Relaxed structures from a DFT study of MoO2Br adsorbed on Si-terminated hexagonal MoSi2(10-11)

They can include metastable forms and reference structures, such as a clean host or a free molecule. Learned potentials proposed many of the starting structures, and made any amorphous part.

A slab (BrMo19O2Si42), relaxed in rev-vdW-DF2 with the first 27 atoms held:
64
Lattice="10.3614 0 0 -1.1248 10.3002 0 0 0 22.5" pbc="T T F"
Si 4.466 0.665 6
Si 9.451 2.389 6.018
Si 7.545 4.098 6
Si 2.169 5.822 6.018
Si 0.262 7.532 6
Si 5.248 9.255 6.018
Si 1.502 1.751 6.596
Si 4.58 5.184 6.596
Si 7.659 8.617 6.596
Si 7.383 1.099 7.139
Mo 5.476 2.832 7.148
Si 0.1 4.532 7.139
Mo 8.555 6.265 7.148
Si 3.179 7.965 7.139
Mo 1.273 9.699 7.148
Mo 9.818 0.487 7.717
Mo 2.536 3.92 7.717
Mo 5.614 7.354 7.717
Si 3.408 1.566 8.296
Mo 8.417 3.292 8.287
Si 6.487 4.999 8.296
Mo 1.134 6.726 8.287
Si -0.796 8.433 8.296
Mo 4.213 10.159 8.287
Si 0.491 2.657 8.839
Si 3.57 6.09 8.839
Si 6.649 9.524 8.839
Si 1.388 0.372 9.372
Si 6.358 2.13 9.423
Si 4.46 3.798 9.389
Si 9.441 5.531 9.425
Si 7.547 7.238 9.37
Si 2.158 8.958 9.421
Si 8.75 1.478 10.06
Si 1.495 4.92 10.08
Si 4.57 8.351 10.101
Mo 2.375 2.552 10.496
Mo 5.422 5.972 10.477
Mo 8.47 9.426 10.505
Si 4.242 0.782 10.579
Si 7.358 4.263 10.599
Si 0.061 7.698 10.571
Mo 6.715 0.237 11.083
Mo 9.821 3.622 11.158
Mo 2.511 7.073 11.215
Mo 8.33 6.476 11.603
Mo 1.012 9.909 11.614
Mo 5.297 3.052 11.692
Si 0.198 1.236 11.842
Si 3.389 4.72 11.801
Si 6.443 8.141 11.845
Si 7.788 2.43 12.24
Si 0.37 5.871 12.238
Si 3.416 9.27 12.33
Si 1.471 3.513 12.835
Si 6.307 5.2 12.842
Si 4.581 6.863 12.83
Si 9.388 8.551 12.818
Si 7.545 10.247 12.92
Si 2.768 1.579 12.951
O 4.361 2.087 13.406
Mo 6.149 1.259 13.653
O 4.084 9.869 13.747
Br 7.204 2.219 15.625

A slab (BrMo19O2Si42), relaxed in rev-vdW-DF2 with the first 27 atoms held:
64
Lattice="10.3614 0 0 -1.1248 10.3002 0 0 0 22.5" pbc="T T F"
Si 4.466 0.665 6
Si 9.451 2.389 6.018
Si 7.545 4.098 6
Si 2.169 5.822 6.018
Si 0.262 7.532 6
Si 5.248 9.255 6.018
Si 1.502 1.751 6.596
Si 4.58 5.184 6.596
Si 7.659 8.617 6.596
Si 7.383 1.099 7.139
Mo 5.476 2.832 7.148
Si 0.1 4.532 7.139
Mo 8.555 6.265 7.148
Si 3.179 7.965 7.139
Mo 1.273 9.699 7.148
Mo 9.818 0.487 7.717
Mo 2.536 3.92 7.717
Mo 5.614 7.354 7.717
Si 3.408 1.566 8.296
Mo 8.417 3.292 8.287
Si 6.487 4.999 8.296
Mo 1.134 6.726 8.287
Si -0.796 8.433 8.296
Mo 4.213 10.159 8.287
Si 0.491 2.657 8.839
Si 3.57 6.09 8.839
Si 6.649 9.524 8.839
Si 1.391 0.37 9.364
Si 6.359 2.091 9.424
Si 4.462 3.809 9.373
Si 9.448 5.555 9.438
Si 7.544 7.232 9.386
Si 2.169 8.973 9.425
Si 8.778 1.467 10.084
Si 1.485 4.902 10.099
Si 4.585 8.352 10.07
Mo 2.336 2.528 10.479
Mo 5.465 5.995 10.494
Mo 8.513 9.406 10.47
Si 4.274 0.833 10.573
Si 7.308 4.228 10.552
Si 0.082 7.703 10.563
Mo 6.729 0.192 11.2
Mo 9.71 3.657 11.226
Mo 2.541 7.072 11.159
Mo 5.201 3.043 11.6
Mo 1.067 9.913 11.599
Mo 8.388 6.527 11.685
Si 0.341 1.31 11.843
Si 6.459 8.149 11.809
Si 3.223 4.647 11.936
Si 3.474 9.326 12.236
Si 7.549 2.385 12.357
Si 0.54 6.149 12.399
Si 8.831 0.04 12.799
Si 4.549 6.909 12.836
Si 9.409 8.662 12.817
Si 3.215 1.696 12.872
Si 5.936 5.003 12.913
Si 1.643 3.452 13.274
O 7.537 5.443 13.348
Mo 9.396 4.551 13.454
O 0.566 3.789 14.476
Br 7.957 2.678 14.793

A slab (BrMo19O2Si42), relaxed in rev-vdW-DF2 with the first 27 atoms held:
64
Lattice="10.3614 0 0 -1.1248 10.3002 0 0 0 22.5" pbc="T T F"
Si 4.466 0.665 6
Si 9.451 2.389 6.018
Si 7.545 4.098 6
Si 2.169 5.822 6.018
Si 0.262 7.532 6
Si 5.248 9.255 6.018
Si 1.502 1.751 6.596
Si 4.58 5.184 6.596
Si 7.659 8.617 6.596
Si 7.383 1.099 7.139
Mo 5.476 2.832 7.148
Si 0.1 4.532 7.139
Mo 8.555 6.265 7.148
Si 3.179 7.965 7.139
Mo 1.273 9.699 7.148
Mo 9.818 0.487 7.717
Mo 2.536 3.92 7.717
Mo 5.614 7.354 7.717
Si 3.408 1.566 8.296
Mo 8.417 3.292 8.287
Si 6.487 4.999 8.296
Mo 1.134 6.726 8.287
Si -0.796 8.433 8.296
Mo 4.213 10.159 8.287
Si 0.491 2.657 8.839
Si 3.57 6.09 8.839
Si 6.649 9.524 8.839
Si 1.383 0.376 9.371
Si 6.362 2.112 9.447
Si 4.46 3.799 9.385
Si 9.45 5.539 9.415
Si 7.547 7.236 9.379
Si 2.154 8.952 9.407
Si 8.754 1.47 10.064
Si 1.504 4.915 10.069
Si 4.576 8.34 10.115
Si 4.226 0.795 10.535
Mo 2.382 2.558 10.498
Mo 5.436 5.961 10.472
Mo 8.464 9.43 10.52
Si 7.358 4.268 10.565
Si 0.064 7.694 10.572
Mo 9.823 3.626 11.136
Mo 6.683 0.192 11.208
Mo 2.526 7.054 11.203
Mo 8.359 6.454 11.604
Mo 1.005 9.916 11.612
Mo 5.303 3.058 11.703
Si 3.392 4.705 11.814
Si 0.188 1.244 11.854
Si 6.512 8.113 11.893
Si 0.4 5.862 12.234
Si 7.848 2.552 12.253
Si 3.242 9.191 12.291
Si 1.477 3.502 12.847
Si 6.334 5.208 12.83
Si 4.628 6.88 12.836
Si 9.373 8.54 12.837
Si 2.824 1.584 12.938
Si 7.631 10.291 12.994
O 4.496 9.974 13.084
O 4.41 2.049 13.419
Mo 6.323 1.432 13.662
Br 7.194 2.36 15.726

A slab (BrMo19O2Si42), relaxed in rev-vdW-DF2 with the first 27 atoms held:
64
Lattice="10.3614 0 0 -1.1248 10.3002 0 0 0 22.5" pbc="T T F"
Si 4.466 0.665 6
Si 9.451 2.389 6.018
Si 7.545 4.098 6
Si 2.169 5.822 6.018
Si 0.262 7.532 6
Si 5.248 9.255 6.018
Si 1.502 1.751 6.596
Si 4.58 5.184 6.596
Si 7.659 8.617 6.596
Si 7.383 1.099 7.139
Mo 5.476 2.832 7.148
Si 0.1 4.532 7.139
Mo 8.555 6.265 7.148
Si 3.179 7.965 7.139
Mo 1.273 9.699 7.148
Mo 9.818 0.487 7.717
Mo 2.536 3.92 7.717
Mo 5.614 7.354 7.717
Si 3.408 1.566 8.296
Mo 8.417 3.292 8.287
Si 6.487 4.999 8.296
Mo 1.134 6.726 8.287
Si -0.796 8.433 8.296
Mo 4.213 10.159 8.287
Si 0.491 2.657 8.839
Si 3.57 6.09 8.839
Si 6.649 9.524 8.839
Si 1.383 0.371 9.39
Si 6.379 2.084 9.417
Si 4.476 3.797 9.372
Si 9.449 5.546 9.42
Si 7.545 7.232 9.377
Si 2.153 8.973 9.419
Si 8.783 1.457 10.05
Si 1.469 4.898 10.052
Si 4.566 8.332 10.06
Si 4.312 0.805 10.522
Mo 2.344 2.547 10.546
Si 7.387 4.241 10.49
Mo 8.51 9.409 10.469
Mo 5.418 5.964 10.563
Si 0.079 7.69 10.592
Mo 2.5 7.055 11.095
Mo 6.729 0.181 11.18
Mo 9.778 3.594 11.158
Mo 5.298 3.02 11.621
Mo 8.376 6.477 11.61
Mo 1.064 9.913 11.635
Si 3.382 4.683 11.725
Si 0.255 1.214 11.82
Si 6.519 8.123 11.85
Si 7.706 2.365 12.207
Si 0.394 5.814 12.281
Si 3.471 9.274 12.26
Si 3.478 1.56 12.729
Si 1.34 3.516 12.723
Si 6.669 4.926 12.721
Si 4.454 7.082 12.727
Si 9.388 8.577 12.815
Si 7.647 10.257 12.857
Mo 2.301 5.561 13.95
O 4.08 6.322 14.156
O 1.792 3.751 14.341
Br 1.034 7.137 15.331

A slab (BrMo19O2Si42), relaxed in rev-vdW-DF2 with the first 27 atoms held:
64
Lattice="10.3614 0 0 -1.1248 10.3002 0 0 0 22.5" pbc="T T F"
Si 4.466 0.665 6
Si 9.451 2.389 6.018
Si 7.545 4.098 6
Si 2.169 5.822 6.018
Si 0.262 7.532 6
Si 5.248 9.255 6.018
Si 1.502 1.751 6.596
Si 4.58 5.184 6.596
Si 7.659 8.617 6.596
Si 7.383 1.099 7.139
Mo 5.476 2.832 7.148
Si 0.1 4.532 7.139
Mo 8.555 6.265 7.148
Si 3.179 7.965 7.139
Mo 1.273 9.699 7.148
Mo 9.818 0.487 7.717
Mo 2.536 3.92 7.717
Mo 5.614 7.354 7.717
Si 3.408 1.566 8.296
Mo 8.417 3.292 8.287
Si 6.487 4.999 8.296
Mo 1.134 6.726 8.287
Si -0.796 8.433 8.296
Mo 4.213 10.159 8.287
Si 0.491 2.657 8.839
Si 3.57 6.09 8.839
Si 6.649 9.524 8.839
Si 1.388 0.373 9.377
Si 6.362 2.111 9.438
Si 4.464 3.796 9.386
Si 9.447 5.537 9.421
Si 7.55 7.24 9.37
Si 2.166 8.965 9.424
Si 8.765 1.471 10.062
Si 1.496 4.918 10.074
Si 4.581 8.334 10.073
Mo 2.384 2.556 10.494
Mo 5.423 5.963 10.473
Mo 8.479 9.422 10.506
Si 4.256 0.809 10.569
Si 7.363 4.276 10.582
Si 0.067 7.696 10.576
Mo 6.694 0.186 11.142
Mo 9.821 3.625 11.146
Mo 2.516 7.071 11.203
Mo 8.341 6.474 11.6
Mo 1.024 9.906 11.612
Mo 5.297 3.076 11.7
Si 3.377 4.721 11.796
Si 6.468 8.13 11.849
Si 0.193 1.225 11.873
Si 7.781 2.458 12.196
Si 0.38 5.858 12.238
Si 3.449 9.28 12.293
Si 1.455 3.493 12.84
Si 6.327 5.222 12.839
Si 4.576 6.86 12.81
Si 9.366 8.564 12.841
Si 2.806 1.578 12.933
Si 7.578 10.269 12.958
O 4.39 2.079 13.382
Mo 6.253 1.444 13.8
Br 3.944 9.588 14.776
O 6.965 2.122 15.175
